Relaxed crystal structures

Nb2VO7 (P4/mmm), relaxed in r2SCAN+U+rVV10:
{"group": "P4/mmm", "cell": {"a": 5.764, "c": 3.778}, "sites": [["Nb", "2e", 0, 0.5, 0.5], ["V", "1b", 0, 0, 0.5], ["O", "1a", 0, 0, 0], ["O", "2f", 0, 0.5, 0], ["O", "4k", 0.2405, 0.2405, 0.5]]}

Nb2VO7 (C2/c), relaxed in r2SCAN+U+rVV10:
{"group": "C2/c", "cell": {"a": 17.199, "b": 4.74, "c": 5.473, "beta": 90.15}, "sites": [["V", "4c", 0.25, 0.25, 0], ["Nb", "8f", 0.3999, 0.2437, 0.6669], ["O", "8f", 0.2884, 0.5574, 0.197], ["O", "8f", 0.3511, 0.0725, 0.9997], ["O", "8f", 0.4243, 0.564, 0.8929], ["O", "4e", 0.5, 0.0941, 0.75]]}

Nb2VO7 (Cm), relaxed in r2SCAN+U+rVV10:
{"group": "Cm", "cell": {"a": 20.56, "b": 3.807, "c": 11.819, "beta": 120.84}, "sites": [["Nb", "2a", 0, 0, 0], ["Nb", "2a", 0.129, 0, 0.3734], ["Nb", "2a", 0.8799, 0, 0.6222], ["Nb", "2a", 0.8207, 0, 0.0099], ["Nb", "2a", 0.1852, 0, 0.0025], ["V", "2a", 0.9279, 0, 0.3725], ["Nb", "2a", 0.0775, 0, 0.6275], ["V", "2a", 0.3105, 0, 0.3621], ["V", "2a", 0.704, 0, 0.6367], ["O", "2a", 0.5007, 0, -0.0076], ["O", "2a", 0.0539, 0, 0.195], ["O", "2a", 0.9501, 0, 0.7984], ["O", "2a", 0.8996, 0, -0.0198], ["O", "2a", 0.1013, 0, 0.0134], ["O", "2a", 0.8746, 0, 0.1894], ["O", "2a", 0.1279, 0, 0.8089], ["O", "2a", 0.2539, 0, 0.1943], ["O", "2a", 0.7481, 0, 0.7986], ["O", "2a", 0.0208, 0, 0.4137], ["O", "2a", 0.9777, 0, 0.5815], ["O", "2a", 0.2159, 0, 0.3751], ["O", "2a", 0.7902, 0, 0.6176], ["O", "2a", 0.7102, 0, 0.0017], ["O", "2a", 0.2903, 0, -0.0082], ["O", "2a", 0.4052, 0, 0.372], ["O", "2a", 0.5985, 0, 0.617], ["O", "2a", 0.1736, 0, 0.5896], ["O", "2a", 0.8354, 0, 0.4027], ["O", "2a", 0.3714, 0, 0.5694], ["O", "2a", 0.632, 0, 0.422]]}

Nb2VO7 (P21/c), relaxed in r2SCAN+U+rVV10:
{"group": "P2_1/c", "cell": {"a": 17.276, "b": 4.749, "c": 5.479, "beta": 89.84}, "sites": [["V", "4e", 0.0689, 0.0233, 0.8746], ["Nb", "4e", 0.2199, 0.9866, 0.5175], ["Nb", "4e", 0.4191, 0.9867, 0.6796], ["O", "4e", 0.0312, 0.8111, 0.1409], ["O", "4e", 0.1088, 0.3086, 0.0459], ["O", "4e", 0.1694, 0.8193, 0.8487], ["O", "4e", 0.2427, 0.3062, 0.7502], ["O", "4e", 0.3195, 0.8383, 0.5969], ["O", "4e", 0.3971, 0.3105, 0.4503], ["O", "4e", 0.4689, 0.8257, 0.3433]]}

Nb2VO7 (C2), relaxed in r2SCAN+U+rVV10:
{"group": "C2", "cell": {"a": 20.368, "b": 3.804, "c": 11.855, "beta": 120.69}, "sites": [["V", "2a", 0, 0.07, 0], ["O", "2a", 0, 0.495, 0], ["Nb", "4c", 0.1165, 0.9932, 0.3672], ["Nb", "4c", 0.1835, 0.9864, 1.0102], ["Nb", "4c", 0.0794, -0.008, 0.6362], ["V", "4c", 0.2982, -0.0077, 0.3697], ["O", "4c", 0.0506, 1.0018, 0.1944], ["O", "4c", 0.0991, 0.9919, 0.018], ["O", "4c", 0.1272, -0.009, 0.8143], ["O", "4c", 0.2545, -0.0093, 0.2035], ["O", "4c", 0.0238, -0.008, 0.4162], ["O", "4c", 0.2105, -0.0076, 0.3792], ["O", "4c", 0.2911, -0.0117, 0.9927], ["O", "4c", 0.4038, -0.008, 0.3801], ["O", "4c", 0.1727, -0.0077, 0.5955], ["O", "4c", 0.3719, -0.0072, 0.5746]]}

Nb2VO7 (Pnna), relaxed in r2SCAN+U+rVV10:
{"group": "Pnna", "cell": {"a": 5.542, "b": 17.221, "c": 4.731}, "sites": [["V", "4d", 0.5328, 0.25, 0.25], ["Nb", "8e", 0.1773, 0.0999, 0.2444], ["O", "8e", 0.7143, 0.2082, 0.5276], ["O", "8e", 0.4967, 0.1506, 0.0563], ["O", "8e", 0.4168, 0.074, 0.5479], ["O", "4c", 0.25, 0, 0.0875]]}

Nb2VO7 (P21/c), relaxed in r2SCAN+U+rVV10:
{"group": "P2_1/c", "cell": {"a": 34.543, "b": 4.75, "c": 5.479, "beta": 89.79}, "sites": [["V", "4e", 0.0347, 0.9778, 0.8191], ["V", "4e", 0.1039, 0.0234, 0.5714], ["Nb", "4e", 0.1794, 0.9867, 0.2139], ["Nb", "4e", 0.279, 0.9868, 0.3755], ["Nb", "4e", 0.3599, 0.0132, 0.0157], ["Nb", "4e", 0.4596, 0.0132, 0.1799], ["O", "4e", 0.0144, 0.6965, 0.6465], ["O", "4e", 0.054, 0.1911, 0.5568], ["O", "4e", 0.0848, 0.8107, 0.8361], ["O", "4e", 0.1239, 0.3083, 0.7431], ["O", "4e", 0.1541, 0.8188, 0.5451], ["O", "4e", 0.1908, 0.306, 0.4468], ["O", "4e", 0.2292, 0.8383, 0.2932], ["O", "4e", 0.268, 0.3105, 0.1462], ["O", "4e", 0.3039, 0.8256, 0.0391], ["O", "4e", 0.335, 0.1742, 0.3522], ["O", "4e", 0.3709, 0.6893, 0.2449], ["O", "4e", 0.4097, 0.1603, 0.0978], ["O", "4e", 0.4485, 0.6893, 0.9507], ["O", "4e", 0.4844, 0.1743, 0.8435]]}

Nb2VO7 (C2), relaxed in r2SCAN+U+rVV10:
{"group": "C2", "cell": {"a": 20.154, "b": 3.785, "c": 11.919, "beta": 119.48}, "sites": [["V", "2a", 0, 0.078, 0], ["O", "2a", 0, 0.5052, 0], ["Nb", "4c", 0.1101, 0.0021, 0.3619], ["Nb", "4c", 0.1756, 0.9923, -0.0201], ["V", "4c", 0.0717, -0.0016, 0.6258], ["Nb", "4c", 0.2963, -0.0011, 0.3555], ["O", "4c", 0.0526, 0.0111, 0.193], ["O", "4c", 0.0944, -0.0043, 0.0018], ["O", "4c", 0.1244, -0.0036, 0.7989], ["O", "4c", 0.2453, -0.0037, 0.186], ["O", "4c", 0.0238, -0.001, 0.4175], ["O", "4c", 0.2117, -0.0005, 0.3854], ["O", "4c", 0.2924, 0.9937, 0.9996], ["O", "4c", 0.4042, -0.0014, 0.3764], ["O", "4c", 0.1708, -0.0009, 0.5971], ["O", "4c", 0.3754, 0.0005, 0.5846]]}

Nb2VO7 (P1), relaxed in r2SCAN+U+rVV10:
{"group": "P1", "cell": {"a": 3.82, "b": 10.322, "c": 11.156, "alpha": 66.64, "beta": 80.16, "gamma": 79.35}, "sites": [["Nb", "1a", 0, 0, 0], ["Nb", "1a", 0.0366, 0.4928, 0.3701], ["Nb", "1a", 0.0802, 0.1491, 0.6268], ["Nb", "1a", 0.1551, 0.6258, 0.9992], ["Nb", "1a", 0.8398, 0.8807, 0.3756], ["Nb", "1a", 0.8787, 0.5325, 0.6459], ["V", "1a", 0.2592, 0.7818, 0.6364], ["V", "1a", 0.6618, 0.2503, 0.3621], ["V", "1a", 0.7799, 0.366, 0.0111], ["O", "1a", 0.0134, 0.11, 0.8045], ["O", "1a", 0.0738, 0.8219, 0.9846], ["O", "1a", 0.0856, 0.5747, 0.1897], ["O", "1a", 0.1327, 0.2654, 0.4054], ["O", "1a", 0.1722, 0.9727, 0.6199], ["O", "1a", 0.2121, 0.7098, 0.8011], ["O", "1a", 0.2534, 0.4242, 0.0082], ["O", "1a", 0.3304, 0.8457, 0.4295], ["O", "1a", 0.3625, 0.5856, 0.6256], ["O", "1a", 0.4658, 0.0194, 0.0029], ["O", "1a", 0.5552, 0.444, 0.3817], ["O", "1a", 0.5889, 0.1829, 0.5758], ["O", "1a", 0.6748, 0.5924, 0.996], ["O", "1a", 0.707, 0.3222, 0.2003], ["O", "1a", 0.7489, 0.057, 0.3809], ["O", "1a", 0.7865, 0.7635, 0.5996], ["O", "1a", 0.8326, 0.45, 0.8205], ["O", "1a", 0.8598, 0.2008, 0.0226], ["O", "1a", 0.9131, 0.9157, 0.1996], ["O", "1a", 0.9343, 0.6463, 0.4207], ["O", "1a", 0.984, 0.3824, 0.5858]]}

Nb2VO7 (Cc), relaxed in r2SCAN+U+rVV10:
{"group": "Cc", "cell": {"a": 17.231, "b": 4.764, "c": 5.493, "beta": 89.78}, "sites": [["V", "4a", 0.251, 0.2699, 0.024], ["Nb", "4a", 0.4023, 0.2363, 0.6676], ["Nb", "4a", 0.102, 0.2514, 0.3303], ["O", "4a", 0.2863, 0.5568, 0.1922], ["O", "4a", 0.2084, 0.93, 0.7904], ["O", "4a", 0.3489, 0.0674, 0.9939], ["O", "4a", 0.1478, 0.4259, -0.0093], ["O", "4a", 0.4208, 0.5549, 0.896], ["O", "4a", 0.0731, 0.9359, 0.1001], ["O", "4a", 0.5, 0.0909, 0.7378]]}

Nb2VO7 (P21), relaxed in r2SCAN+U+rVV10:
{"group": "P2_1", "cell": {"a": 7.469, "b": 4.779, "c": 12.988, "beta": 89.85}, "sites": [["Nb", "2a", 0.0912, 0.0051, 0.2034], ["Nb", "2a", 0.16, 0.9796, 0.4432], ["Nb", "2a", 0.2545, 0.9921, 0.8476], ["Nb", "2a", 0.3342, 0.5, 0.0547], ["V", "2a", 0.2502, 0.4849, 0.6396], ["V", "2a", 0.4254, 0.487, 0.3037], ["O", "2a", 0.0085, 0.6588, 0.6686], ["O", "2a", 0.0768, 0.7222, 0.8764], ["O", "2a", 0.0767, 0.276, 0.5417], ["O", "2a", 0.1428, 0.7227, 0.1021], ["O", "2a", 0.1454, 0.2553, 0.7621], ["O", "2a", 0.2309, 0.2231, 0.9732], ["O", "2a", 0.2273, 0.7736, 0.3128], ["O", "2a", 0.2751, 0.7473, 0.531], ["O", "2a", 0.2815, 0.2593, 0.1918], ["O", "2a", 0.3425, 0.2663, 0.3949], ["O", "2a", 0.3566, 0.7649, 0.7327], ["O", "2a", 0.4226, 0.2551, 0.6311], ["O", "2a", 0.4275, 0.7524, 0.9555], ["O", "2a", 0.4958, 0.6531, 0.1683]]}
